Relaxed structures: I41/a BaAu2O4(112) on F-43m CdTe(110)

1 cell of BaAu2O4(112) on 2 of CdTe(110), with [11-1] along [001]; the film is strained by +1.6% and −4.9% in the plane and +2.5% along its normal. The learned potential PET-MAD placed the film on the substrate, for up to three pairs of terminations. DFT then relaxed up to 6 Å on each side of the interface, with the rest of the substrate held and the rest of the film rigid, and the same atoms of each slab alone.

The interface (24 Au, 12 Ba, 20 Cd, 48 O and 20 Te atoms), relaxed in r2SCAN+rVV10:
124
Lattice="0 6.5269 0 -9.2304 0 0 0 0 56" pbc="T T F"
Te -4.618 5.041 6.729
Te -0.002 5.041 6.729
Cd -6.927 3.733 7.536
Cd -2.311 3.733 7.536
Cd -4.616 6.459 9.149
Cd -0.001 6.459 9.149
Te -6.926 1.579 9.278
Te -2.31 1.579 9.278
Cd -6.923 3.264 11.54
Cd -2.308 3.264 11.54
Te -4.615 4.895 11.54
Te 0 4.895 11.54
Cd -4.615 0 13.848
Cd 0 0 13.848
Te -6.923 1.632 13.848
Te -2.308 1.632 13.848
Cd -6.923 3.264 16.155
Cd -2.308 3.264 16.155
Te -4.615 4.895 16.155
Te 0 4.895 16.155
Cd -4.615 0 18.463
Cd 0 0 18.463
Te -6.923 1.632 18.463
Te -2.308 1.632 18.463
Cd -6.923 3.264 20.77
Cd -2.308 3.264 20.77
Te -4.615 4.895 20.77
Te 0 4.895 20.77
Cd -4.615 0 23.078
Cd 0 0 23.078
Te -6.923 1.632 23.078
Te -2.308 1.632 23.078
Te -9.143 4.393 24.873
Te -4.576 4.803 25.407
Cd -2.354 2.834 25.619
Cd -7.003 3.816 26.595
Te -8.019 1.234 26.924
Te -3.486 0.288 27.031
Cd -0.918 5.331 27.256
O -2.005 3.4 27.691
Cd -6.241 6.239 28.511
Au -0.697 2.003 28.599
O -6.696 4.115 28.785
O -9.184 5.599 29.317
O -2.17 1.901 30.15
Au -8.274 3.982 30.075
Au -8.374 0.73 30.182
Ba -4.814 2.491 30.152
Ba -2.479 5.641 30.333
O -5.113 6.42 30.339
O -7.445 2.369 30.886
O -0.596 3.96 31.352
Au -1.304 2.184 31.933
O -4.143 4.401 31.925
Au -5.858 5.463 31.939
O -7.598 6.393 31.919
O -1.914 0.379 32.519
O -4.365 1.928 32.829
Ba -7.01 1.913 33.631
Au -3.56 3.558 33.649
O -6.601 4.545 33.567
Au -3.561 0.3 33.65
O -0.474 2.552 33.726
Ba -0.079 5.223 33.682
O -2.747 5.194 34.447
O -5.186 0.251 34.8
O -8.723 0.74 35.403
Au -1.246 1.72 35.383
O -2.99 2.712 35.367
Au -5.858 4.991 35.383
O -6.527 3.203 35.969
O -8.972 4.786 36.317
O -1.994 0.903 37.058
Ba -4.728 1.545 37.138
Au -8.168 3.156 37.124
Ba -2.374 4.763 37.116
Au -8.164 6.419 37.128
O -5.108 5.409 37.2
O -7.362 1.529 37.936
O -0.571 3.113 38.288
Au -1.242 1.326 38.871
O -4.108 3.602 38.891
Au -5.861 4.582 38.871
O -7.605 5.574 38.855
O -1.912 6.065 39.458
O -4.356 1.121 39.805
O -6.61 3.764 40.546
Ba -6.989 1.098 40.604
Au -3.549 2.754 40.616
Ba -0.113 4.407 40.626
Au -3.553 6.018 40.612
O -0.492 1.744 40.689
O -2.747 4.39 41.424
O -5.186 5.975 41.777
O -2.99 1.909 42.344
Au -1.246 0.916 42.36
Au -5.858 4.188 42.36
O -8.723 6.464 42.38
O -6.527 2.4 42.946
O -8.972 3.983 43.294
O -2 0.115 44.039
Ba -4.701 0.706 44.123
Au -8.153 2.353 44.12
Ba -2.341 3.938 44.12
Au -8.164 5.622 44.111
O -5.115 4.6 44.173
O -7.333 0.72 44.917
O -0.503 2.303 45.347
Au -1.125 0.456 45.84
O -4.17 2.76 45.771
Au -5.936 3.691 45.764
O -7.616 4.782 45.833
O -1.831 5.202 46.402
O -4.111 0.367 46.873
O -6.719 2.754 47.394
Ba -6.703 0.26 47.631
O -0.225 0.808 47.628
Au -3.387 2.111 47.58
Ba -0.084 3.648 47.695
Au -3.26 5.368 47.827
O -9.184 6.215 48.404
O -2.57 3.635 48.557
Au -5.702 3.939 48.663
O -4.655 5.498 49.261

The strained slab of I41/a BaAu2O4(112) alone (24 Au, 12 Ba and 48 O atoms), relaxed in r2SCAN+rVV10:
84
Lattice="0 6.5269 0 -9.2304 0 0 0 0 34.56" pbc="T T F"
O -2.622 3.454 6.902
Au -1.064 2.359 7.38
O -6.713 4.269 7.569
O -9.171 5.749 7.877
Ba -4.917 2.477 8.451
Au -8.402 0.858 8.623
Au -8.301 4.115 8.596
Ba -2.538 5.533 8.567
O -2.244 1.68 8.807
O -5.079 6.429 8.84
O -7.535 2.477 9.398
O -0.718 3.967 9.824
O -4.14 4.375 10.374
Au -5.81 5.51 10.39
O -7.544 6.442 10.373
Au -1.314 2.163 10.488
O -1.88 0.347 11.039
O -4.338 1.919 11.289
O -6.566 4.56 12.024
Au -3.546 0.291 12.122
Ba -6.963 1.927 12.077
Au -3.554 3.555 12.106
Ba -0.047 5.237 12.107
O -0.453 2.573 12.225
O -2.741 5.189 12.917
O -5.18 0.247 13.269
O -2.983 2.708 13.836
O -8.717 0.736 13.872
Au -1.239 1.715 13.852
Au -5.851 4.987 13.852
O -6.521 3.199 14.438
O -8.965 4.782 14.786
O -1.988 0.898 15.527
Ba -4.721 1.541 15.607
Au -8.162 3.152 15.593
Ba -2.368 4.759 15.585
Au -8.157 6.415 15.597
O -5.101 5.404 15.67
O -7.356 1.524 16.405
O -0.564 3.109 16.758
Au -1.236 1.322 17.341
Au -5.854 4.577 17.341
O -7.598 5.57 17.325
O -4.102 3.598 17.361
O -1.905 6.061 17.927
O -4.35 1.117 18.275
O -6.603 3.76 19.016
Ba -6.983 1.094 19.073
Au -3.542 2.749 19.086
Ba -0.106 4.403 19.096
Au -3.546 6.014 19.082
O -0.486 1.739 19.158
O -2.741 4.386 19.893
O -5.18 5.971 20.246
Au -1.239 0.912 20.829
O -2.983 1.905 20.813
Au -5.851 4.184 20.829
O -8.717 6.459 20.849
O -6.521 2.396 21.415
O -8.965 3.979 21.763
O -1.994 0.111 22.509
Ba -4.694 0.701 22.592
Au -8.147 2.349 22.589
Ba -2.335 3.933 22.589
O -5.108 4.596 22.642
Au -8.157 5.617 22.58
O -7.327 0.716 23.387
O -0.497 2.299 23.817
O -4.164 2.755 24.24
Au -5.929 3.687 24.233
Au -1.119 0.452 24.31
O -7.61 4.777 24.303
O -1.825 5.198 24.872
O -4.105 0.362 25.342
O -6.712 2.75 25.863
Au -3.38 2.106 26.05
Ba -6.696 0.255 26.101
O -0.218 0.804 26.097
Ba -0.078 3.644 26.164
Au -3.253 5.364 26.296
O -9.177 6.211 26.873
O -2.564 3.631 27.026
Au -5.696 3.935 27.132
O -4.649 5.494 27.73
